Relaxed structures from a DFT study of an O vacancy near the interface of amorphous SiO2 on amorphous InGaZnO4 (model 2)

They can include metastable forms and reference structures, such as a clean host or a free molecule. Learned potentials proposed many of the starting structures, and made any amorphous part.

A periodic cell (Ga20In20O149Si35Zn20, charge +1, net moment 1 μB), relaxed in r2SCAN:
244
Lattice="11 0 0 0 11 0 0 0 26.7144" pbc="T T T"
O 7.007 1.431 0.149
In 8.41 5.774 0.092
In 0.006 9.006 0.064
O 3.526 9.031 0.15
Zn 9.046 1.13 0.23
O 7.266 3.931 0.534
Zn 10.741 3.493 0.603
O 6.715 6.891 0.753
O 6.797 9.463 0.92
Zn 5.907 0.161 0.973
O 9.755 10.514 0.999
Ga 2.556 10.493 1.103
Zn 2.677 7.539 1.239
O 9.744 7.771 1.29
Zn 2.374 2.523 1.709
O 3.964 6.221 1.717
O 4.246 0.008 1.799
O 9.569 2.383 1.806
O 1.455 9.147 1.823
O 1.036 4.049 2.011
O 9.085 5.301 2.101
O 1.638 0.823 2.159
In 8.494 9.183 2.258
Zn 10.573 0.681 2.445
Zn 10.715 6.519 2.351
In 7.899 3.405 2.571
In 5.734 6.631 2.605
O 3.521 3.286 2.996
O 1.484 6.801 2.969
In 2.836 5.21 3.19
O 6.611 1.958 3.346
O 7.477 7.605 3.478
Ga 4.568 10.216 3.464
O 8.938 10.757 3.546
Ga 1.622 8.558 3.642
O 6.757 5.035 3.657
O 3.524 8.718 3.745
In 0.048 3.537 3.757
Ga 8.502 5.946 3.839
O 6.361 10.134 3.794
Zn 4.83 2.352 4.01
Zn 1.919 0.77 4.245
O 0.164 1.577 4.266
Ga 7.366 0.622 4.407
O 9.147 4.015 4.391
O 10.065 6.707 4.447
O 3.857 0.59 4.478
O 4.444 6.216 4.451
O 0.92 9.956 4.651
O 1.531 4.582 5.08
Zn 6.9 8.641 5.149
Zn 10.089 0.02 5.152
Ga 5.749 5.11 5.343
Ga 3.713 7.676 5.472
O 8.625 1.268 5.647
O 4.589 3.591 5.618
O 1.775 7.724 5.597
O 5.023 8.968 5.997
Ga 2.769 3.546 6.1
In 0.265 6.25 6.103
O 6.16 0.933 6.22
O 6.665 6.718 6.183
O 8.325 9.508 6.169
O 2.373 1.733 6.303
In 9.019 3.168 6.382
O 7.066 4.208 6.417
In 4.293 0.046 6.492
Ga 1.098 9.404 6.507
O 10.96 10.883 6.949
O 9.595 5.208 7.078
O 3.939 6.639 7.069
Zn 6.114 2.669 7.223
Zn 7.815 0.32 7.277
Ga 7.797 5.772 7.322
O 2.689 9.883 7.279
Ga 0.879 1.394 7.403
O 10.858 2.907 7.414
Zn 5.542 7.699 7.511
O 10.931 8.31 7.63
Ga 9.111 8.833 7.649
O 2.754 4.041 7.868
O 7.99 2.203 8.118
Ga 2.928 5.851 8.346
O 1.036 6.037 8.275
O 8.463 7.284 8.391
O 4.434 0.628 8.577
Zn 10.956 4.419 8.597
Zn 3.293 2.427 8.824
O 8.306 10.068 8.842
O 5.38 3.109 8.959
O 1.636 1.308 9.097
O 7.112 5.331 9.056
O 5.38 8.691 9.072
In 3.546 9.734 9.171
Ga 0.617 7.667 9.378
O 2.497 7.835 9.64
Ga 8.553 2.644 9.784
O 4.047 5.731 9.848
Ga 5.595 4.686 9.879
Ga 8.669 6.11 9.876
O 9.947 1.5 10.148
O 9.421 4.325 10.083
Zn 9.675 10.617 10.128
In 5.302 1.429 10.373
In 6.928 9.007 10.365
Ga 0.684 1.976 10.496
O 0.089 9.264 10.463
O 10.479 6.665 10.627
O 3.653 2.645 10.796
O 1.05 3.799 10.772
O 3.388 10.599 11.043
O 7.314 2.164 11.102
Ga 3.647 7.136 11.137
O 7.92 7.215 11.158
O 5.973 10.697 11.332
Ga 2.754 3.966 11.592
O 8.55 9.838 11.631
O 5.892 4.821 11.702
Zn 10.64 4.814 11.719
In 1.525 10.104 11.766
O 5.301 7.92 11.857
O 0.854 1.1 12.096
O 2.865 5.745 12.231
In 9.697 8.142 12.158
O 2.725 8.312 12.34
In 7.472 0.446 12.572
Zn 6.918 3.47 12.606
In 6.71 6.477 12.745
In 4.374 9.732 12.756
Zn 1.444 7.118 13.222
O 2.644 3.43 13.363
O 0.33 8.95 13.438
O 6.121 2 13.505
O 10.435 3.759 13.499
O 8.08 4.815 13.455
O 9.024 0.867 13.782
In 0.941 2.21 13.812
O 8.351 7.528 13.79
O 2.425 10.522 13.796
O 5.671 10.614 14.144
In 3.435 5.104 14.243
O 5.266 6.211 14.347
Si 9.202 4.236 14.502
Si 1.158 9.887 14.548
Si 5.593 1.124 14.77
O 0.155 0.098 14.968
Si 9.513 0.08 15.079
O 2.149 6.564 15.079
O 4.108 1.557 15.243
O 8.876 9.615 15.184
O 8.423 3.096 15.342
Si 8.229 8.156 15.286
Si 5.321 7.224 15.645
O 6.641 8.114 15.636
O 4.062 8.247 15.58
O 1.597 2.562 15.671
O 9.816 5.196 15.677
O 1.51 9.004 15.842
O 6.603 1.33 16.032
Si 3.112 2.464 16.123
O 3.854 4.022 16.143
Si 2.563 7.808 16.076
Si 8.033 1.979 16.446
O 9.174 0.843 16.451
O 8.941 7.416 16.519
O 5.127 6.231 16.906
Si 9.381 5.959 17.056
Si 4.649 4.772 17.415
O 3.102 1.983 17.644
O 2.627 7.516 17.642
O 5.911 3.908 17.847
O 8.159 5.214 17.816
O 8.065 2.577 17.94
O 10.54 6.176 18.158
O 0.721 0.792 18.408
Si 7.408 3.941 18.48
O 3.637 4.879 18.639
Si 1.986 1.784 18.789
Si 2.593 7.93 19.214
O 1.373 3.2 19.262
O 9.86 9.779 19.266
O 3.005 9.468 19.466
Si 10.845 0.056 19.575
Si 10.856 6.561 19.714
O 1.125 7.552 19.741
O 2.886 1.096 19.948
O 7.399 3.955 20.089
O 3.638 7.051 20.056
Si 3.797 5.457 20.159
O 9.918 1.139 20.368
O 9.689 7.43 20.441
O 0.134 5.168 20.509
Si 2.564 10.623 20.528
Si 9.288 8.993 20.615
O 0.966 10.517 20.628
Si 1.252 3.997 20.667
O 5.259 5.234 20.726
O 2.66 4.723 21.029
O 7.698 9.048 20.977
Si 6.512 4.462 21.36
Si 9.392 0.59 21.812
O 0.976 2.871 21.793
O 9.827 9.979 21.845
O 7.77 0.536 21.912
O 3.202 10.518 21.979
O 5.912 3.236 22.228
Si 7.239 10.008 22.236
O 7.348 5.482 22.258
O 5.648 9.865 22.323
O 10.041 1.513 22.962
Si 4.409 10.615 23.025
Si 0.465 2.26 23.192
O 4.905 1.103 23.392
O 9.623 4.977 23.412
O 8.825 7.399 23.379
Si 8.266 5.875 23.528
Si 5.344 2.634 23.601
O 7.842 9.725 23.724
O 1.395 1.209 24.028
O 3.988 3.37 24.173
O 0.482 3.472 24.247
O 0.945 6 24.288
Si 8.873 8.661 24.394
O 3.891 9.915 24.378
Si 10.783 4.888 24.507
O 6.494 2.822 24.742
O 3.219 7.345 24.803
O 10.312 9.168 24.849
O 7.559 5.63 24.931
Si 2.067 6.363 25.395
Si 4.004 8.654 25.371
O 5.586 8.314 25.458
Si 1.227 1.252 25.655
Si 3.489 3.515 25.704
O 8.165 8.175 25.804
O 2.775 4.949 25.912
O 10.241 4.901 26.06
O 10.807 1.812 26.205
O 2.406 2.35 26.248
O 1.55 10.792 26.265
Si 6.395 2.894 26.363
O 1.315 7.127 26.608
Si 6.738 8.237 26.555
O 4.786 3.163 26.661

A periodic cell (Ga20In20O149Si35Zn20, charge +2), relaxed in r2SCAN:
244
Lattice="11 0 0 0 11 0 0 0 26.7144" pbc="T T T"
In 0.005 9.005 0.046
In 8.411 5.781 0.077
Zn 9.056 1.132 0.225
O 7.02 1.436 0.163
O 3.523 9.022 0.151
O 7.271 3.934 0.534
Zn 10.759 3.499 0.571
O 6.71 6.886 0.756
Zn 5.904 0.155 0.947
O 6.789 9.455 0.92
O 9.755 10.514 0.997
Ga 2.56 10.485 1.093
Zn 2.672 7.533 1.228
O 9.745 7.769 1.275
Zn 2.395 2.517 1.689
O 3.954 6.221 1.732
O 9.607 2.4 1.832
O 1.458 9.142 1.823
O 4.251 10.998 1.794
O 1.059 4.053 1.983
O 9.087 5.302 2.094
O 1.647 0.819 2.155
In 8.491 9.172 2.243
Zn 10.716 6.523 2.333
Zn 10.588 0.657 2.431
In 7.898 3.406 2.555
In 5.728 6.631 2.606
O 3.5 3.269 3.029
O 1.471 6.797 2.997
In 2.821 5.2 3.183
O 6.621 1.958 3.346
O 7.466 7.604 3.476
Ga 4.569 10.206 3.455
O 8.939 10.734 3.545
Ga 1.624 8.559 3.636
In 0.015 3.49 3.675
O 6.753 5.033 3.659
Ga 8.497 5.95 3.82
O 3.521 8.713 3.775
O 6.356 10.122 3.814
Zn 4.84 2.344 4.004
Zn 1.926 0.76 4.232
O 0.17 1.557 4.27
Ga 7.375 0.612 4.389
O 9.152 4.016 4.381
O 10.041 6.737 4.435
O 3.861 0.584 4.47
O 4.436 6.204 4.478
O 0.93 9.935 4.67
O 1.51 4.56 5.062
Zn 10.1 10.998 5.138
Zn 6.909 8.633 5.157
Ga 5.758 5.106 5.345
Ga 3.709 7.663 5.495
O 8.631 1.247 5.638
O 4.603 3.579 5.636
O 1.764 7.698 5.647
In 0.271 6.202 6.025
O 5.024 8.95 6.022
Ga 2.768 3.535 6.064
O 6.165 0.926 6.216
O 6.675 6.727 6.199
O 8.329 9.484 6.211
O 2.375 1.728 6.304
In 9.021 3.15 6.353
O 7.083 4.214 6.424
In 4.304 0.033 6.473
Ga 1.103 9.386 6.534
O 10.95 10.87 6.944
O 9.624 5.192 7.04
O 3.931 6.639 7.121
Zn 6.104 2.667 7.203
Zn 7.815 0.3 7.257
Ga 7.826 5.777 7.306
O 2.696 9.895 7.278
Ga 0.875 1.379 7.381
O 10.828 2.874 7.441
Zn 5.546 7.692 7.53
O 10.973 8.361 7.75
Ga 9.156 8.836 7.68
O 2.699 4.035 7.838
O 7.977 2.193 8.102
Ga 2.892 5.821 8.348
O 1.018 6.054 8.394
O 8.577 7.241 8.403
Zn 10.96 4.424 8.547
O 4.442 0.651 8.56
Zn 3.279 2.423 8.778
O 5.373 3.128 8.942
O 8.316 10.059 8.867
O 7.025 5.431 9.036
O 1.629 1.28 9.085
O 5.364 8.679 9.102
In 3.552 9.773 9.162
Ga 0.629 7.663 9.469
O 2.502 7.909 9.699
Ga 8.524 2.655 9.758
Ga 5.555 4.697 9.867
O 3.931 5.661 9.921
Ga 8.591 6.114 9.895
O 9.363 4.376 10.049
Zn 9.672 10.665 10.136
O 9.933 1.549 10.164
In 5.253 1.462 10.376
In 6.926 9.059 10.359
Ga 0.69 2.007 10.455
O 0.067 9.28 10.557
O 1.028 3.831 10.731
O 3.613 2.708 10.755
O 10.568 6.667 10.914
O 3.424 10.696 11.029
O 7.289 2.213 11.089
Ga 3.663 7.184 11.125
O 7.937 7.275 11.152
O 5.982 10.743 11.329
Ga 2.743 4.083 11.514
O 8.534 9.909 11.643
Zn 10.565 4.754 11.662
O 5.876 4.872 11.686
In 1.571 10.174 11.747
O 5.332 7.939 11.85
O 0.837 1.136 12.065
In 9.682 8.242 12.155
O 2.762 5.856 12.271
O 2.82 8.43 12.32
In 7.472 0.523 12.568
Zn 6.89 3.513 12.592
In 6.723 6.511 12.741
In 4.434 9.799 12.728
O 2.654 3.475 13.279
Zn 1.702 7.259 13.332
O 8.085 4.845 13.416
O 6.091 2.049 13.493
O 10.46 3.854 13.466
O 0.36 8.758 13.499
O 9.04 0.934 13.758
In 0.962 2.256 13.754
O 8.421 7.518 13.771
O 2.353 10.526 13.775
O 5.692 10.658 14.145
In 3.45 5.068 14.258
O 5.249 6.202 14.319
Si 9.207 4.288 14.48
Si 1.131 9.836 14.555
Si 5.589 1.169 14.769
O 0.106 0.022 14.937
Si 9.478 0.106 15.051
O 2.189 6.557 15.125
O 8.781 9.665 15.104
O 4.088 1.559 15.225
O 8.451 3.128 15.307
Si 8.243 8.169 15.257
O 1.592 2.589 15.613
Si 5.321 7.205 15.629
O 6.654 8.068 15.572
O 4.082 8.252 15.592
O 9.805 5.256 15.65
O 1.544 9.003 15.863
O 6.601 1.406 16.019
Si 3.091 2.455 16.118
Si 2.597 7.814 16.127
O 3.846 4.006 16.151
O 9.159 0.866 16.426
Si 8.046 2.03 16.429
O 8.977 7.482 16.505
O 5.12 6.213 16.884
Si 9.378 6.009 17.048
Si 4.644 4.763 17.425
O 3.048 1.953 17.623
O 2.654 7.522 17.684
O 5.916 3.911 17.848
O 8.133 5.273 17.78
O 8.104 2.64 17.912
O 10.533 6.193 18.154
O 0.688 0.775 18.41
Si 7.418 3.985 18.469
O 3.628 4.879 18.64
Si 1.949 1.767 18.79
O 1.347 3.191 19.249
Si 2.594 7.926 19.262
O 9.84 9.762 19.274
O 3.007 9.46 19.513
Si 10.82 0.041 19.587
Si 10.844 6.559 19.721
O 1.116 7.546 19.756
O 2.864 1.092 19.942
O 7.419 3.993 20.075
O 3.628 7.031 20.096
Si 3.783 5.436 20.173
O 9.892 1.126 20.375
O 9.672 7.418 20.447
O 0.117 5.157 20.499
Si 9.266 8.979 20.626
O 0.948 10.513 20.637
Si 2.546 10.63 20.55
Si 1.229 3.981 20.661
O 5.246 5.199 20.728
O 2.642 4.695 21.026
O 7.676 9.033 20.983
Si 6.521 4.463 21.357
Si 9.367 0.578 21.82
O 0.947 2.854 21.783
O 7.746 0.524 21.916
O 9.805 9.967 21.854
O 3.177 10.553 22.005
O 5.95 3.224 22.226
Si 7.212 9.997 22.237
O 7.338 5.5 22.251
O 5.62 9.857 22.317
O 10.02 1.5 22.97
Si 4.4 10.623 23.034
Si 0.445 2.249 23.188
O 4.921 1.102 23.403
O 9.614 4.978 23.4
O 8.829 7.402 23.38
Si 8.261 5.881 23.521
Si 5.365 2.631 23.597
O 7.811 9.715 23.728
O 1.384 1.204 24.022
O 4.009 3.374 24.165
O 0.468 3.465 24.24
O 0.943 5.994 24.279
Si 8.86 8.665 24.391
O 3.887 9.922 24.39
Si 10.776 4.886 24.492
O 6.51 2.818 24.747
O 3.21 7.346 24.799
O 10.293 9.19 24.846
O 7.552 5.631 24.924
Si 2.064 6.356 25.387
Si 3.999 8.651 25.367
O 5.579 8.306 25.457
Si 1.229 1.247 25.647
Si 3.498 3.512 25.691
O 8.16 8.168 25.806
O 2.777 4.944 25.904
O 10.237 4.904 26.048
O 10.812 1.809 26.21
O 2.414 2.343 26.238
O 1.546 10.787 26.263
Si 6.4 2.895 26.362
O 1.31 7.117 26.606
Si 6.731 8.229 26.552
O 4.79 3.159 26.66

A periodic cell (Ga20In20O149Si35Zn20, charge +2), relaxed in r2SCAN:
244
Lattice="11 0 0 0 11 0 0 0 26.7144" pbc="T T T"
In 8.387 5.768 0.035
In 10.991 9.024 0.024
O 3.527 9.036 0.134
Zn 9.046 1.143 0.215
O 7.01 1.434 0.173
Zn 10.77 3.507 0.526
O 7.258 3.926 0.512
O 6.697 6.88 0.726
Zn 5.892 0.134 0.926
O 6.792 9.45 0.898
O 9.745 10.532 0.992
Ga 2.558 10.49 1.081
Zn 2.667 7.544 1.196
O 9.73 7.802 1.249
Zn 2.417 2.511 1.667
O 3.938 6.225 1.695
O 4.244 0.015 1.786
O 9.626 2.422 1.83
O 1.454 9.142 1.798
O 1.083 4.06 1.929
O 9.087 5.309 2.039
O 1.646 0.824 2.146
In 8.486 9.194 2.241
Zn 10.722 6.544 2.254
Zn 10.595 0.652 2.424
In 7.896 3.415 2.533
In 5.705 6.656 2.574
O 3.505 3.266 3.02
O 1.456 6.794 2.988
In 2.821 5.198 3.146
O 6.636 1.987 3.374
O 7.433 7.628 3.439
Ga 4.576 10.227 3.449
In 0.003 3.481 3.587
O 6.755 5.048 3.608
Ga 1.635 8.569 3.604
O 8.951 10.748 3.553
Ga 8.478 5.982 3.738
O 3.534 8.722 3.734
O 6.368 10.149 3.791
Zn 4.847 2.363 4.01
Zn 1.947 0.806 4.225
O 0.184 1.585 4.265
O 9.183 4.057 4.349
O 9.994 6.832 4.321
Ga 7.382 0.628 4.407
O 4.445 6.211 4.442
O 3.873 0.599 4.479
O 0.956 9.971 4.624
O 1.523 4.576 5.015
Zn 10.125 0.033 5.135
Zn 6.907 8.65 5.141
Ga 5.784 5.118 5.306
Ga 3.72 7.672 5.457
O 8.655 1.258 5.65
O 4.62 3.617 5.635
O 1.769 7.719 5.586
In 0.262 6.223 5.808
O 5.033 8.954 5.992
Ga 2.783 3.594 6.074
O 6.2 0.918 6.211
O 6.681 6.728 6.161
O 8.328 9.469 6.219
O 2.398 1.79 6.316
In 9.086 3.163 6.327
O 7.152 4.213 6.349
In 4.33 0.036 6.479
Ga 1.14 9.456 6.468
O 0.008 10.935 6.925
O 9.709 5.244 6.951
O 3.889 6.673 7.086
Zn 6.171 2.682 7.159
Ga 7.879 5.787 7.22
Zn 7.86 0.3 7.28
O 2.719 9.903 7.285
Ga 0.911 1.442 7.412
O 10.833 2.921 7.503
Zn 5.532 7.667 7.517
O 10.993 8.373 7.597
Ga 9.139 8.788 7.684
O 2.649 4.116 7.843
O 8.015 2.218 8.103
Ga 2.897 5.887 8.382
O 8.627 7.167 8.416
O 4.472 0.663 8.565
Zn 10.971 4.513 8.553
O 1.037 6.114 8.714
Zn 3.304 2.501 8.799
O 5.361 3.111 8.855
O 6.926 5.396 8.888
O 8.354 10.023 8.874
O 5.473 8.73 9.043
O 1.682 1.355 9.107
Ga 0.809 7.893 9.248
In 3.655 9.809 9.182
O 2.62 8.007 9.669
Ga 8.579 2.636 9.771
Ga 5.498 4.647 9.844
O 4.05 5.799 9.839
Ga 8.351 5.989 9.868
O 9.372 4.424 10.102
O 9.95 1.479 10.158
Zn 9.672 10.587 10.192
In 5.323 1.472 10.351
In 6.949 9.018 10.413
Ga 0.689 1.948 10.512
O 0.046 9.103 10.486
O 3.782 2.856 10.757
O 0.988 3.752 10.861
O 7.326 2.179 11.085
O 3.384 10.65 11.072
Ga 3.711 7.157 11.165
O 8.049 7.197 11.174
O 5.978 10.731 11.312
Ga 2.691 3.975 11.635
O 6.081 4.868 11.584
O 8.55 9.834 11.687
O 5.378 7.946 11.847
In 1.538 10.041 11.777
Zn 10.54 4.666 11.889
O 0.841 1.028 12.09
O 10.902 6.516 12.165
O 2.979 5.731 12.253
In 9.661 8.163 12.35
O 2.786 8.312 12.374
In 7.443 0.456 12.605
Zn 6.943 3.478 12.602
In 6.732 6.475 12.781
In 4.37 9.768 12.777
Zn 1.456 7.066 13.151
O 2.585 3.427 13.387
O 0.349 9.019 13.422
O 6.12 2.036 13.522
O 8.111 4.795 13.479
O 10.385 3.597 13.595
O 8.991 0.836 13.822
In 0.943 2.115 13.848
O 2.435 10.547 13.827
O 8.251 7.554 13.86
O 5.695 10.64 14.122
In 3.421 5.091 14.283
O 5.269 6.223 14.358
Si 9.182 4.179 14.567
Si 1.16 9.908 14.563
Si 5.59 1.142 14.781
O 0.149 0.117 14.989
O 2.103 6.559 15.041
Si 9.503 0.066 15.12
O 4.101 1.557 15.239
O 8.911 9.579 15.236
O 8.348 3.093 15.417
Si 8.169 8.165 15.368
O 4.015 8.234 15.57
O 1.597 2.537 15.694
O 9.816 5.171 15.698
Si 5.289 7.236 15.666
O 6.583 8.169 15.713
O 1.47 8.996 15.844
O 6.582 1.288 16.056
Si 3.109 2.45 16.144
O 3.848 4.012 16.15
Si 2.514 7.788 16.061
O 9.159 0.828 16.487
Si 7.999 1.945 16.501
O 8.873 7.369 16.559
O 5.098 6.227 16.913
Si 9.373 5.926 17.082
Si 4.64 4.764 17.428
O 2.577 7.483 17.625
O 3.115 1.968 17.662
O 5.907 3.903 17.844
O 8.179 5.154 17.849
O 8.019 2.514 18
O 10.544 6.178 18.156
O 0.712 0.79 18.401
Si 7.392 3.905 18.508
O 3.622 4.858 18.644
Si 1.979 1.776 18.794
Si 2.571 7.918 19.195
O 9.837 9.778 19.248
O 1.368 3.197 19.254
O 2.977 9.46 19.431
Si 10.828 0.051 19.561
Si 10.842 6.555 19.719
O 1.117 7.538 19.756
O 2.865 1.083 19.96
O 3.634 7.05 20.026
O 7.375 3.933 20.11
Si 3.776 5.457 20.157
O 9.904 1.135 20.357
O 9.67 7.428 20.432
O 0.104 5.155 20.506
Si 2.538 10.6 20.512
Si 9.267 8.99 20.599
O 0.941 10.497 20.613
Si 1.234 3.995 20.658
O 5.234 5.228 20.729
O 2.631 4.737 21.028
O 7.676 9.046 20.957
Si 6.489 4.467 21.363
Si 9.372 0.586 21.798
O 0.964 2.864 21.781
O 9.802 9.974 21.834
O 7.75 0.535 21.901
O 3.17 10.472 21.965
O 5.905 3.244 22.241
O 7.332 5.508 22.229
Si 7.216 10.006 22.213
O 5.626 9.864 22.302
O 10.024 1.505 22.952
Si 4.382 10.605 22.999
Si 0.448 2.253 23.174
O 4.86 1.102 23.357
O 9.611 4.973 23.373
O 8.836 7.397 23.363
Si 8.259 5.88 23.492
Si 5.321 2.619 23.59
O 7.809 9.714 23.706
O 1.382 1.203 24.012
O 3.975 3.369 24.168
O 0.466 3.465 24.233
O 0.939 5.998 24.259
Si 8.857 8.666 24.366
O 3.878 9.918 24.367
Si 10.773 4.888 24.465
O 6.468 2.777 24.743
O 3.206 7.342 24.8
O 10.285 9.203 24.825
O 7.538 5.617 24.887
Si 3.996 8.653 25.349
Si 2.051 6.357 25.376
O 5.576 8.312 25.436
Si 1.216 1.244 25.634
Si 3.476 3.514 25.693
O 8.157 8.158 25.778
O 2.754 4.944 25.905
O 10.229 4.913 26.02
O 10.797 1.807 26.192
O 2.397 2.339 26.236
O 1.532 10.786 26.255
Si 6.376 2.882 26.356
Si 6.732 8.226 26.528
O 1.292 7.121 26.592
O 4.768 3.16 26.664

A periodic cell (Ga20In20O149Si35Zn20), relaxed in r2SCAN:
244
Lattice="11 0 0 0 11 0 0 0 26.7144" pbc="T T T"
In 8.393 5.772 0.088
In 0.001 9.031 0.078
Zn 9.029 1.152 0.237
O 6.988 1.437 0.151
O 3.525 9.059 0.151
O 7.252 3.937 0.528
Zn 10.724 3.513 0.622
O 6.707 6.904 0.743
O 6.808 9.48 0.917
Zn 5.905 0.17 1.004
O 9.751 10.543 1.001
Ga 2.549 10.522 1.115
Zn 2.67 7.566 1.248
O 9.741 7.809 1.307
Zn 2.354 2.551 1.73
O 3.962 6.244 1.697
O 4.234 0.044 1.808
O 9.537 2.401 1.789
O 1.449 9.175 1.823
O 1.016 4.072 2.023
O 9.072 5.324 2.092
O 1.628 0.849 2.165
In 8.497 9.226 2.278
Zn 10.71 6.547 2.357
Zn 10.565 0.727 2.455
In 7.892 3.431 2.585
In 5.725 6.661 2.598
O 1.491 6.831 2.948
O 3.541 3.328 2.959
In 2.843 5.243 3.197
O 6.601 1.993 3.363
O 7.471 7.638 3.465
Ga 4.562 10.261 3.479
O 8.938 10.816 3.549
O 6.751 5.064 3.647
Ga 1.628 8.586 3.649
O 3.533 8.753 3.719
In 0.063 3.608 3.807
Ga 8.492 5.977 3.837
O 6.363 10.184 3.771
Zn 4.815 2.394 4.023
Zn 1.916 0.825 4.273
O 0.162 1.635 4.257
Ga 7.359 0.663 4.437
O 9.141 4.061 4.399
O 4.442 6.259 4.423
O 10.071 6.727 4.422
O 3.856 0.628 4.5
O 0.916 10.011 4.629
O 1.547 4.636 5.082
Zn 6.881 8.677 5.128
Zn 10.085 0.093 5.162
Ga 5.729 5.143 5.337
Ga 3.717 7.715 5.463
O 4.564 3.643 5.597
O 1.791 7.777 5.552
O 8.625 1.339 5.657
O 5.025 9.013 5.981
Ga 2.765 3.612 6.145
In 0.248 6.331 6.119
O 6.651 6.739 6.14
O 8.306 9.567 6.111
O 6.168 0.965 6.242
O 2.367 1.791 6.305
In 9.026 3.244 6.41
O 7.039 4.23 6.411
In 4.291 0.081 6.525
Ga 1.089 9.479 6.477
O 10.981 10.968 6.942
O 3.971 6.662 7.032
O 9.549 5.304 7.105
Zn 7.851 0.393 7.3
Zn 6.146 2.693 7.262
Ga 7.741 5.799 7.33
O 2.688 9.883 7.279
Ga 0.883 1.482 7.431
O 10.885 3.019 7.4
Zn 5.557 7.737 7.501
O 10.868 8.314 7.451
Ga 9.053 8.842 7.587
O 2.802 4.108 7.905
O 8.04 2.279 8.139
O 1.051 6.086 8.181
Ga 2.958 5.947 8.366
O 8.247 7.39 8.382
O 4.419 0.604 8.605
Zn 10.961 4.507 8.65
O 8.363 10.127 8.792
Zn 3.33 2.488 8.872
O 5.39 3.067 8.991
O 1.642 1.45 9.113
O 7.175 5.254 9.068
O 5.424 8.706 9.076
Ga 0.652 7.801 9.23
In 3.552 9.695 9.185
O 2.561 7.737 9.531
Ga 8.607 2.72 9.817
O 4.146 5.752 9.819
Ga 8.702 6.152 9.838
Ga 5.635 4.65 9.906
O 0.459 9.547 10.033
Zn 9.817 10.582 10.035
O 9.507 4.397 10.137
O 9.95 1.51 10.181
O 10.37 6.992 10.306
In 7.049 8.962 10.299
In 5.314 1.344 10.412
Ga 0.67 2.018 10.548
O 3.699 2.591 10.849
O 1.054 3.826 10.886
O 7.355 2.158 11.095
Ga 3.655 7.073 11.143
O 3.473 10.527 11.083
O 7.88 7.128 11.194
O 6.104 10.623 11.305
O 8.736 9.719 11.543
Ga 2.772 3.87 11.667
O 5.9 4.738 11.734
In 1.536 10.091 11.733
O 5.245 7.852 11.916
Zn 10.777 4.951 11.966
O 0.908 1.096 12.113
O 2.975 5.647 12.232
In 9.698 7.911 12.258
O 2.583 8.192 12.27
In 7.64 0.396 12.442
Zn 6.918 3.39 12.655
In 6.67 6.409 12.767
In 4.336 9.609 12.808
Zn 1.265 6.87 12.991
O 0.239 9.097 13.299
O 2.624 3.381 13.44
O 6.191 1.834 13.475
O 8.053 4.746 13.525
O 10.386 3.608 13.602
O 9.024 0.783 13.826
O 8.237 7.506 13.847
O 2.439 10.437 13.8
In 0.921 2.142 13.877
O 5.589 10.479 14.191
In 3.426 5.084 14.261
O 5.274 6.168 14.404
Si 1.116 9.839 14.482
Si 9.167 4.144 14.564
Si 5.608 0.999 14.747
O 0.173 0.07 15.011
O 2.081 6.474 15.034
Si 9.529 0.008 15.122
O 4.152 1.543 15.224
Si 8.159 8.122 15.345
O 8.909 9.535 15.27
O 8.353 3.042 15.427
O 3.984 8.182 15.548
O 1.62 2.477 15.729
O 9.801 5.123 15.718
Si 5.279 7.21 15.676
O 6.574 8.138 15.721
O 1.393 8.89 15.751
O 6.604 1.183 16.032
Si 2.472 7.725 16.005
Si 3.15 2.418 16.122
O 3.859 3.993 16.151
O 9.185 0.789 16.487
Si 7.996 1.876 16.483
O 8.839 7.321 16.561
O 5.092 6.225 16.951
Si 9.361 5.892 17.083
Si 4.644 4.745 17.418
O 2.543 7.484 17.592
O 3.164 1.951 17.657
O 5.91 3.883 17.841
O 8.202 5.1 17.887
O 7.988 2.449 17.992
O 10.534 6.174 18.16
O 0.748 0.785 18.405
Si 7.39 3.85 18.505
O 3.638 4.827 18.652
Si 2.023 1.77 18.78
Si 2.572 7.91 19.155
O 1.408 3.184 19.262
O 9.868 9.777 19.262
O 2.984 9.451 19.41
Si 10.861 0.051 19.563
Si 10.854 6.548 19.713
O 1.129 7.53 19.751
O 2.901 1.072 19.955
O 3.647 7.048 19.983
O 7.357 3.882 20.115
Si 3.799 5.459 20.144
O 9.939 1.138 20.359
O 9.697 7.428 20.45
O 0.13 5.147 20.5
Si 2.57 10.59 20.501
Si 9.3 8.993 20.614
O 0.972 10.498 20.619
Si 1.266 3.992 20.659
O 5.258 5.258 20.733
O 2.657 4.748 21.03
O 7.71 9.054 20.979
Si 6.491 4.454 21.367
Si 9.408 0.595 21.802
O 0.998 2.869 21.792
O 9.837 9.983 21.843
O 7.785 0.544 21.904
O 3.216 10.453 21.947
O 5.865 3.25 22.243
O 7.355 5.466 22.248
Si 7.256 10.018 22.237
O 5.667 9.875 22.334
O 10.051 1.524 22.95
Si 4.402 10.604 23.011
Si 0.475 2.27 23.191
O 4.859 1.109 23.367
O 9.629 4.99 23.408
O 8.812 7.404 23.372
Si 8.264 5.876 23.52
Si 5.304 2.632 23.608
O 7.862 9.74 23.725
O 1.394 1.219 24.036
O 3.955 3.371 24.185
O 0.487 3.488 24.238
O 0.946 6.015 24.293
Si 8.879 8.661 24.394
O 3.881 9.915 24.366
Si 10.785 4.9 24.509
O 6.461 2.808 24.744
O 3.225 7.353 24.817
O 10.32 9.157 24.85
O 7.553 5.626 24.919
Si 2.063 6.38 25.406
Si 4.003 8.669 25.378
O 5.588 8.343 25.459
Si 1.213 1.27 25.664
Si 3.47 3.527 25.72
O 8.165 8.175 25.799
O 2.761 4.963 25.924
O 10.235 4.911 26.056
O 10.792 1.835 26.199
O 2.387 2.366 26.259
O 1.54 10.812 26.273
Si 6.375 2.897 26.367
O 1.309 7.151 26.61
Si 6.743 8.254 26.556
O 4.771 3.176 26.667
